Relaxed surfaces of NdMg4Ga2 (P42/mnm)

Miller indices refer to the conventional cell with roughly a = 8.3 Å, c = 4.4 Å. A slab's termination, or an adsorbate's site, needn't be the most stable one. Unless it was free, the lattice is the bulk crystal's, which may come from another functional.

A (221) slab (20 Ga, 40 Mg and 10 Nd atoms), relaxed in r2SCAN with the first 24 atoms held:
70
Lattice="11.9035 0 0 5.9518 10.5853 0 0 0 27.3719" pbc="T T F"
Ga 5.952 7.683 11.776
Nd 5.952 2.083 12.229
Ga 11.904 7.067 12.682
Mg 10.464 9.417 13.118
Mg 13.343 9.417 13.118
Mg 2.563 1.273 13.42
Mg 9.341 1.273 13.42
Ga 3.523 3.892 13.46
Ga 8.38 3.892 13.46
Nd 11.904 3.892 13.46
Mg 9.341 6.512 13.499
Mg 14.466 6.512 13.499
Mg 7.392 8.953 13.801
Mg 16.415 8.953 13.801
Ga 11.904 0.717 14.237
Nd 5.952 5.702 14.69
Ga 5.952 0.102 15.143
Mg 4.512 2.451 15.579
Mg 7.392 2.451 15.579
Mg 9.341 4.892 15.881
Mg 14.466 4.892 15.881
Ga 8.38 7.512 15.92
Nd 11.904 7.512 15.92
Ga 15.427 7.512 15.92
Ga 5.952 10.176 8.081
Mg 1.517 1.921 8.382
Mg 10.387 1.921 8.382
Mg 3.418 4.467 8.367
Mg 8.485 4.467 8.367
Mg 8.585 9.684 8.398
Mg 15.222 9.684 8.398
Nd 5.952 7.154 8.641
Ga 9.134 7.035 8.677
Ga 14.673 7.035 8.677
Mg 4.482 1.6 8.786
Mg 7.422 1.6 8.786
Ga 5.952 3.891 9.413
Nd 11.904 8.901 9.909
Ga 11.904 3.264 10.397
Mg 10.465 5.706 10.624
Mg 13.342 5.706 10.624
Ga 3.501 0.224 10.935
Ga 8.402 0.224 10.935
Mg 2.659 2.883 11.015
Mg 9.245 2.883 11.015
Mg 8.507 8.265 11.01
Mg 15.3 8.265 11.01
Nd 11.904 0.205 11.116
Mg 4.477 5.374 11.279
Mg 7.426 5.374 11.279
Mg 9.356 10.104 15.987
Mg 14.451 10.104 15.987
Mg 1.463 1.977 16.206
Mg 10.44 1.977 16.206
Ga 11.904 4.317 16.76
Nd 5.952 9.392 17.033
Ga 5.952 3.772 17.592
Mg 4.473 6.08 18.064
Mg 7.431 6.08 18.064
Nd 5.952 0.554 18.233
Ga 2.454 0.641 18.402
Ga 9.449 0.641 18.402
Mg 9.26 8.604 18.519
Mg 14.547 8.604 18.519
Mg 3.403 3.187 18.552
Mg 8.5 3.187 18.552
Mg 10.409 5.712 18.733
Mg 13.398 5.712 18.733
Ga 11.904 8.108 18.913
Nd 11.904 2.349 19.19

A (221) slab (20 Ga, 40 Mg and 10 Nd atoms), relaxed in r2SCAN with the first 27 atoms held:
70
Lattice="11.9035 0 0 5.9518 10.5853 0 0 0 27.3886" pbc="T T F"
Nd 11.904 9.049 11.793
Ga 11.904 3.448 12.246
Mg 10.464 5.798 12.682
Mg 13.343 5.798 12.682
Ga 3.523 0.273 13.024
Ga 8.38 0.273 13.024
Nd 11.904 0.273 13.024
Mg 8.514 8.239 12.984
Mg 15.293 8.239 12.984
Mg 2.563 2.892 13.063
Mg 9.341 2.892 13.063
Mg 4.512 5.333 13.365
Mg 7.392 5.333 13.365
Ga 5.952 7.683 13.801
Nd 5.952 2.083 14.254
Ga 11.904 7.067 14.707
Mg 10.464 9.417 15.143
Mg 13.343 9.417 15.143
Mg 2.563 1.273 15.445
Mg 9.341 1.273 15.445
Ga 3.523 3.892 15.484
Ga 8.38 3.892 15.484
Nd 11.904 3.892 15.484
Mg 9.341 6.512 15.524
Mg 14.466 6.512 15.524
Mg 7.392 8.953 15.826
Mg 16.415 8.953 15.826
Mg 3.434 0.877 7.929
Mg 8.469 0.877 7.929
Mg 7.477 8.925 7.973
Mg 16.33 8.925 7.973
Mg 8.518 6.125 8.071
Mg 15.289 6.125 8.071
Ga 2.82 3.472 8.222
Ga 9.084 3.472 8.222
Nd 5.952 3.421 8.304
Mg 10.426 8.572 8.339
Mg 13.381 8.572 8.339
Ga 5.952 0.282 8.945
Nd 11.904 5.282 9.484
Ga 5.952 10.22 9.946
Mg 1.445 2.107 10.148
Mg 10.459 2.107 10.148
Ga 9.482 7.195 10.509
Ga 14.325 7.195 10.509
Mg 3.391 4.641 10.601
Mg 8.512 4.641 10.601
Nd 5.952 7.155 10.625
Mg 8.616 9.849 10.589
Mg 15.191 9.849 10.589
Mg 4.476 1.728 10.868
Mg 7.428 1.728 10.868
Ga 5.952 4.034 11.361
Ga 11.904 0.707 16.35
Nd 5.952 5.848 16.532
Ga 5.952 0.155 17.148
Mg 4.489 2.484 17.666
Mg 7.414 2.484 17.666
Nd 11.904 7.528 17.79
Ga 8.47 7.647 17.964
Ga 15.337 7.647 17.964
Mg 9.201 5 18.114
Mg 14.606 5 18.114
Mg 9.37 10.19 18.149
Mg 14.437 10.19 18.149
Mg 1.492 2.101 18.316
Mg 10.411 2.101 18.316
Ga 11.904 4.492 18.486
Nd 5.952 9.267 18.794
Ga 5.952 4.58 19.131

A (211) slab (16 Ga, 32 Mg and 8 Nd atoms), relaxed in r2SCAN:
56
Lattice="9.487 0 0 -4.0384 11.4526 0 0 0 26.093" pbc="T T F"
Mg 5.259 0.878 7.674
Ga 3.934 3.107 8.141
Mg 2.851 9.674 8.065
Mg 1.57 4.439 8.281
Mg 1.003 7.483 8.638
Ga -0.499 2.811 8.748
Mg -1.264 5.507 8.842
Mg -1.968 8.547 8.837
Nd 1.784 0.749 8.908
Nd 4.45 6.407 9.021
Ga 0.323 10.139 9.089
Mg 6.284 3.371 9.46
Ga 5.108 9.605 9.464
Mg 7.731 0.624 9.649
Mg 3.124 3.549 10.685
Mg 4.742 0.935 10.763
Ga 1.86 5.951 10.78
Ga 6.646 5.554 11.196
Mg -0.57 7.153 11.382
Mg -1.063 10.17 11.542
Mg 5.96 8.204 11.634
Nd -0.32 3.438 11.742
Nd 2.447 9.189 11.664
Mg 5.414 11.24 11.826
Ga 2.225 1.317 12.034
Ga 6.953 0.89 12.413
Mg 4.12 6.057 12.394
Mg 5.668 3.353 12.573
Mg 1.191 6.261 13.52
Mg 2.738 3.556 13.699
Ga -0.095 8.723 13.68
Ga 4.633 8.297 14.059
Mg -2.594 9.826 14.267
Nd 4.412 0.425 14.429
Nd 7.178 6.175 14.351
Mg 0.898 1.41 14.459
Mg 3.883 10.896 14.551
Mg 7.429 2.461 14.711
Ga 0.213 4.059 14.897
Ga 4.999 3.662 15.313
Mg 2.116 8.679 15.33
Mg 3.734 6.065 15.408
Mg -0.872 8.99 16.444
Ga 1.751 0.009 16.629
Mg 0.574 6.242 16.633
Ga 2.497 10.928 17.004
Nd 2.408 3.206 17.072
Nd 5.075 8.865 17.185
Mg 8.826 1.067 17.256
Mg -1.364 4.106 17.251
Ga -2.129 6.803 17.345
Mg 5.856 2.131 17.455
Mg 5.289 5.175 17.812
Ga 2.924 6.507 17.952
Mg -0.03 11.393 18.028
Mg 1.6 8.736 18.419

A (201) slab (16 Ga, 32 Mg and 8 Nd atoms), relaxed in r2SCAN:
56
Lattice="8.417 0 0 0 12.1438 0 0 0 27.2822" pbc="T T F"
Mg 7.601 8.073 7.561
Mg 6.908 11.13 7.718
Ga 6.698 1.529 8.369
Nd 0.054 4.319 8.682
Mg 0.921 0.955 8.798
Ga 1.314 7.142 8.782
Mg 1.074 9.943 8.845
Mg 5.034 3.57 9.212
Mg 5.711 6.549 9.261
Ga 6.118 9.266 9.622
Nd 4.258 0.144 10
Ga 2.552 2.835 10.022
Mg 3.412 8.651 10.187
Mg 2.918 5.571 10.301
Mg 7.571 11.399 10.773
Mg 7.003 2.212 10.959
Ga 6.719 4.88 11.254
Nd 0.017 7.726 11.533
Ga 1.757 10.659 11.46
Mg 1.398 1.244 11.873
Mg 0.9 4.234 11.966
Mg 5.06 6.876 12.289
Mg 5.574 9.897 12.293
Ga 5.894 0.454 12.733
Nd 4.219 3.341 12.986
Ga 2.538 6.179 13.094
Mg 2.831 8.927 13.33
Mg 3.362 11.961 13.4
Mg 7.571 2.474 13.882
Mg 7.039 5.508 13.952
Ga 6.747 8.256 14.188
Nd 0.011 11.094 14.296
Ga 1.686 1.837 14.549
Mg 1.365 4.538 14.989
Mg 0.851 7.559 14.994
Mg 5.108 10.201 15.316
Mg 5.606 1.047 15.409
Nd 4.226 6.709 15.749
Ga 5.966 3.776 15.823
Ga 2.511 9.555 16.028
Mg 2.795 0.079 16.324
Mg 3.362 3.036 16.509
Mg 7.127 8.864 16.981
Mg 7.621 5.784 17.095
Nd 0.049 2.147 17.282
Ga 6.761 11.6 17.26
Ga 1.91 5.169 17.66
Mg 1.503 7.887 18.021
Mg 0.825 10.865 18.07
Mg 5.283 4.492 18.438
Mg 5.13 1.336 18.484
Ga 5.523 7.293 18.5
Nd 4.262 10.116 18.6
Ga 2.49 0.763 18.913
Mg 2.7 3.305 19.564
Mg 3.392 6.362 19.721

A (100) slab (8 Ga, 16 Mg and 4 Nd atoms), relaxed in r2SCAN:
28
Lattice="4.3768 0 0 0 8.417 0 0 0 31.5799" pbc="T T F"
Ga 0 7.113 8.131
Mg 2.188 5.256 8.2
Mg 0 2.728 8.667
Nd 2.188 8.406 9.71
Mg 0 5.485 10.344
Mg 2.188 3.34 10.824
Ga 0 1.682 11.292
Ga 2.188 5.827 11.989
Mg 0 7.556 12.349
Mg 2.188 1.344 12.961
Nd 0 4.156 13.686
Mg 2.188 7.01 14.469
Mg 0 0.771 15.072
Ga 2.188 2.465 15.462
Ga 0 6.673 16.117
Mg 2.188 4.979 16.507
Mg 0 2.802 17.111
Nd 2.188 8.365 17.894
Mg 0 5.552 18.619
Mg 2.188 3.348 19.231
Ga 0 1.618 19.591
Ga 2.188 5.891 20.288
Mg 0 7.549 20.756
Mg 2.188 1.276 21.235
Nd 0 4.197 21.87
Mg 2.188 6.937 22.913
Mg 0 1.047 23.38
Ga 2.188 2.904 23.449

A (301) slab (20 Ga, 40 Mg and 10 Nd atoms), relaxed in r2SCAN:
70
Lattice="8.417 0 0 0 15.5966 0 0 0 27.3302" pbc="T T F"
Mg 5.719 3.645 8.188
Nd 0.037 1.263 8.344
Mg 6.859 11.644 8.251
Ga 6.761 14.261 8.476
Ga 6.019 6.161 8.629
Mg 7.503 8.527 8.748
Mg 5.04 0.827 8.822
Mg 3.29 6.182 8.883
Mg 0.973 13.718 9.009
Mg 2.892 3.082 9.5
Mg 1.023 10.672 9.512
Ga 2.588 0.312 9.778
Ga 1.458 7.988 9.95
Nd 0.014 5.314 10.335
Nd 4.298 13.249 10.3
Ga 6.054 10.326 10.506
Ga 6.742 2.518 10.595
Mg 5.598 7.677 10.774
Mg 6.954 15.441 10.901
Mg 5.099 4.709 11.137
Mg 3.363 9.818 11.173
Mg 7.552 12.541 11.215
Mg 0.911 2.054 11.451
Mg 2.864 6.866 11.925
Ga 1.726 11.992 11.915
Mg 1.366 14.728 11.874
Ga 2.625 4.129 12.16
Nd 4.21 1.332 12.601
Nd 8.414 9.103 12.566
Ga 6.693 6.299 12.91
Mg 5.58 11.376 13.028
Ga 5.884 14.096 12.956
Mg 6.97 3.609 13.167
Mg 5.04 8.484 13.634
Mg 3.34 13.615 13.641
Mg 7.549 0.695 13.689
Mg 0.832 5.826 13.696
Mg 2.761 10.701 14.163
Mg 1.371 2.934 14.302
Ga 1.675 0.214 14.374
Ga 2.485 8.011 14.42
Nd 0.001 12.978 14.729
Nd 4.205 5.207 14.765
Ga 6.834 10.181 15.17
Ga 5.935 2.318 15.416
Mg 7.072 7.444 15.405
Mg 5.575 15.179 15.457
Mg 5.119 12.256 15.879
Mg 3.343 1.769 16.115
Mg 7.572 4.492 16.157
Mg 0.89 9.601 16.193
Mg 2.745 14.465 16.429
Mg 1.389 6.633 16.556
Ga 2.534 11.792 16.735
Ga 1.846 3.984 16.824
Nd 0.09 1.061 17.03
Nd 4.222 8.996 16.995
Ga 5.667 6.322 17.38
Ga 6.797 13.998 17.552
Mg 5.232 3.638 17.818
Mg 7.1 11.228 17.83
Mg 5.182 0.592 18.321
Mg 7.499 8.128 18.448
Mg 0.831 13.483 18.508
Mg 3.294 5.783 18.582
Ga 1.81 8.149 18.702
Ga 2.553 0.049 18.854
Nd 4.245 13.047 18.986
Mg 2.651 2.666 19.079
Mg 1.51 10.665 19.143

A (221) slab (40 Ga, 80 Mg and 20 Nd atoms), relaxed in r2SCAN:
140
Lattice="12.1438 0 0 0.4759 20.7517 0 0 0 27.8246" pbc="T T F"
Nd 1.536 0.863 8.211
Ga 9.124 18.847 8.508
Mg 10 0.527 8.644
Ga 2.813 8.337 8.567
Mg 11.923 18.681 8.639
Mg 6.895 0.121 8.787
Mg 11.287 3.385 8.811
Mg 3.682 5.792 8.778
Mg 8.759 7.744 8.833
Mg 5.359 13.809 8.787
Mg 2.923 18.25 8.778
Mg 5.584 8.178 8.883
Mg 1.097 10.397 8.857
Mg 4.083 10.834 8.873
Mg 9.955 16.311 8.857
Ga 1.809 3.826 9.001
Ga 4.689 20.294 8.994
Ga 7.905 14.534 9.129
Nd 6.468 17.365 9.126
Mg 8.219 2.905 9.235
Nd 0.205 6.856 9.163
Ga 10.684 9.553 9.157
Mg 2.373 13.314 9.225
Mg 0.909 15.886 9.19
Mg 6.797 5.463 9.289
Ga 3.622 15.768 9.793
Ga 9.539 5.252 9.874
Nd 4.634 2.601 10.334
Nd 10.915 12.971 10.296
Ga 12.443 20.666 10.62
Ga 5.997 10.191 10.882
Mg 8.838 10.136 11.028
Mg 7.43 12.654 11.008
Mg 1.169 2.327 11.209
Mg 3.068 20.539 11.203
Ga 1.661 11.753 11.336
Ga 11.371 16.048 11.332
Ga 7.474 1.351 11.355
Mg 10.21 1.902 11.442
Mg 2.355 5.24 11.393
Ga 5.055 5.698 11.364
Mg 1.088 18.124 11.413
Mg 6.169 20.032 11.383
Mg 6.971 7.71 11.505
Mg 12.066 9.647 11.481
Mg 4.383 12.323 11.469
Mg 8.676 15.663 11.463
Nd 9.658 19.107 11.537
Nd 3.342 8.687 11.638
Mg 10.025 7.312 11.747
Mg 5.625 15.134 11.697
Mg 11.442 4.734 11.82
Mg 4.156 17.685 11.752
Ga 6.861 17.548 12.324
Ga 0.589 7.113 12.366
Nd 2.045 14.807 12.602
Nd 7.881 4.428 12.673
Ga 9.344 12.077 13.005
Ga 3.014 1.698 13.174
Mg 5.774 1.567 13.525
Mg 4.363 4.118 13.52
Mg 12.101 11.97 13.488
Mg 10.654 14.5 13.493
Mg 11.817 17.34 13.829
Nd 0.238 0.134 13.912
Mg 8.807 1.091 13.854
Ga 10.69 3.124 13.938
Mg 5.524 7.003 13.904
Ga 8.293 7.401 13.931
Mg 10.074 9.567 13.948
Nd 6.548 10.51 13.912
Mg 3.022 11.453 13.876
Ga 4.802 13.618 13.894
Mg 7.572 14.016 13.921
Ga 2.405 17.895 13.887
Mg 1.279 3.679 13.995
Mg 4.289 19.928 13.97
Mg 2.441 6.52 14.332
Mg 0.995 9.049 14.336
Mg 8.732 16.901 14.305
Mg 7.321 19.452 14.299
Ga 10.081 19.322 14.65
Ga 3.751 8.942 14.819
Nd 11.051 6.212 15.223
Nd 5.214 16.591 15.151
Ga 6.235 3.471 15.5
Ga 0.363 13.906 15.458
Mg 1.653 16.285 16.005
Mg 8.94 3.334 16.072
Mg 7.471 5.885 16.128
Mg 3.071 13.707 16.077
Nd 9.754 12.332 16.187
Nd 3.438 1.912 16.288
Mg 1.03 11.373 16.343
Mg 6.124 13.309 16.32
Mg 6.927 0.987 16.442
Mg 12.007 2.896 16.412
Mg 4.419 5.356 16.361
Mg 8.712 8.696 16.355
Mg 10.741 15.779 16.432
Mg 2.886 19.117 16.382
Ga 1.725 4.972 16.492
Ga 11.435 9.266 16.488
Ga 8.04 15.321 16.461
Ga 5.621 19.668 16.47
Mg 10.028 0.48 16.622
Mg 11.927 18.692 16.616
Mg 5.665 8.365 16.817
Mg 4.258 10.883 16.796
Ga 7.098 10.828 16.943
Ga 0.652 0.353 17.204
Nd 2.18 8.048 17.528
Nd 8.462 18.419 17.491
Ga 9.474 5.251 18.032
Ga 3.557 15.767 17.95
Mg 6.298 15.556 18.536
Mg 12.187 5.133 18.634
Mg 10.723 7.705 18.599
Mg 4.877 18.115 18.59
Nd 6.628 3.655 18.699
Ga 5.191 6.486 18.696
Ga 2.412 11.466 18.668
Nd 0.746 14.163 18.662
Ga 8.406 0.725 18.83
Ga 11.287 17.193 18.823
Mg 7.512 12.841 18.941
Mg 5.725 0.146 19.037
Mg 10.173 2.769 19.046
Mg 3.14 4.708 18.968
Mg 7.737 7.21 19.037
Mg 9.013 10.185 18.951
Mg 11.998 10.623 18.967
Mg 4.337 13.275 18.992
Mg 9.414 15.227 19.046
Mg 1.809 17.634 19.013
Mg 1.172 2.338 19.185
Mg 3.096 20.493 19.181
Ga 3.972 2.172 19.316
Ga 10.282 12.682 19.258
Nd 11.559 20.156 19.614

A (110) slab (24 Ga, 48 Mg and 12 Nd atoms), relaxed in r2SCAN with the first 36 atoms held:
84
Lattice="12.6827 0 0 -4.5313 12.3237 0 0 0 26.4351" pbc="T T F"
Ga 2.279 0.838 11.283
Nd -0.755 2.054 11.283
Nd 5.586 2.054 11.283
Ga 8.893 3.27 11.283
Ga 0.769 4.946 11.283
Nd -2.266 6.162 11.283
Nd 4.076 6.162 11.283
Ga 7.383 7.378 11.283
Ga -0.742 9.054 11.283
Nd -3.776 10.27 11.283
Nd 2.565 10.27 11.283
Ga 5.872 11.486 11.283
Mg 8.747 0.884 12.723
Mg 2.426 3.224 12.723
Mg 7.236 4.992 12.723
Mg 0.915 7.331 12.723
Mg 5.726 9.1 12.723
Mg -0.595 11.439 12.723
Ga 6.341 0 13.712
Ga 4.831 4.108 13.712
Ga 3.32 8.216 13.712
Mg 1.352 0.497 13.846
Mg 9.821 3.611 13.846
Mg -0.159 4.605 13.846
Mg 8.31 7.719 13.846
Mg -1.669 8.713 13.846
Mg 6.8 11.827 13.846
Mg 4.235 1.557 14.672
Mg 6.938 2.551 14.672
Mg 2.724 5.665 14.672
Mg 5.427 6.659 14.672
Mg 1.214 9.773 14.672
Mg 3.917 10.767 14.672
Ga -0.755 2.054 14.807
Ga -2.266 6.162 14.807
Ga -3.776 10.27 14.807
Ga 6.8 9.497 7.358
Mg -3.28 10.532 7.685
Mg 4.194 1.571 7.898
Mg -1.362 6.199 7.918
Mg 5.459 6.846 7.94
Mg 4.017 10.615 7.936
Mg 7.041 2.537 7.996
Mg 2.549 5.572 8.033
Mg 1.051 9.678 8.075
Mg 1.222 1.1 8.579
Mg 10.059 3.44 8.71
Mg 8.49 7.754 8.714
Mg 6.792 11.907 8.689
Ga 0.117 4.123 8.848
Ga 4.92 4.174 8.777
Ga 1.786 12.283 8.839
Ga -1.559 8.741 8.885
Ga 3.227 8.156 8.967
Mg 7.362 5.012 9.737
Mg -0.784 11.448 9.68
Mg 8.74 0.861 9.801
Mg 0.797 7.251 9.816
Mg 2.579 3.282 9.892
Mg 5.737 9.104 9.883
Mg 9.493 1.163 15.794
Mg 1.676 2.96 15.787
Mg 7.982 5.26 15.791
Mg 0.178 7.06 15.79
Mg 6.471 9.376 15.789
Mg -1.339 11.154 15.788
Nd 0.005 0.001 17.014
Nd -1.505 4.11 17.021
Nd 9.66 8.212 17.021
Nd 6.351 0.006 17.06
Nd 4.843 4.112 17.06
Nd 3.332 8.217 17.084
Ga 3.299 1.212 17.343
Ga 7.856 2.888 17.362
Ga 1.811 5.33 17.368
Ga 6.372 7.007 17.355
Ga 0.296 9.438 17.363
Ga 4.852 11.108 17.354
Mg 9.842 1.29 18.607
Mg 1.328 2.823 18.602
Mg 8.328 5.382 18.607
Mg -0.169 6.933 18.61
Mg 6.805 9.503 18.608
Mg -1.686 11.033 18.602
